Relaxed structures from a DFT study of gaseous GeH(NMe2); name: (dimethylamido)hydridogermanium

They can include metastable forms and fragments. An ion may have rearranged or come apart. Learned potentials proposed many of the starting structures.

The neutral form of GeH(NMe2) (2 C, 1 Ge, 7 H and 1 N atoms, singlet), relaxed in ωB97X-D3(BJ):
11
pbc="F F F"
Ge -1.949 0.973 -0.099
H -1.538 1.744 -1.434
C -0.113 -0.782 1.158
N -0.352 0.127 0.05
C 0.794 0.234 -0.836
H 0.737 -0.446 1.766
H -0.995 -0.835 1.799
H 0.114 -1.793 0.796
H 0.575 0.922 -1.65
H 1.052 -0.745 -1.26
H 1.674 0.6 -0.291

The cation of GeH(NMe2) (2 C, 1 Ge, 7 H and 1 N atoms, charge +1, doublet), relaxed in ωB97X-D3(BJ):
11
pbc="F F F"
Ge -1.793 0.968 -0.207
H -1.825 1.894 -1.453
C -0.112 -0.822 1.196
N -0.315 0.094 0.067
C 0.834 0.233 -0.841
H 0.726 -0.471 1.801
H -1.006 -0.869 1.819
H 0.112 -1.82 0.816
H 0.61 0.927 -1.652
H 1.075 -0.744 -1.267
H 1.692 0.61 -0.28

The anion of GeH(NMe2) (2 C, 1 Ge, 7 H and 1 N atoms, charge -1, doublet), relaxed in ωB97X-D3(BJ):
11
pbc="F F F"
Ge -1.794 1.275 0.115
H -1.486 1.919 -1.336
C -0.13 -0.83 1.104
N -0.437 -0.089 -0.089
C 0.747 0.161 -0.865
H 0.59 -0.305 1.768
H -1.041 -1.004 1.684
H 0.315 -1.813 0.867
H 0.486 0.688 -1.785
H 1.255 -0.782 -1.137
H 1.495 0.781 -0.326
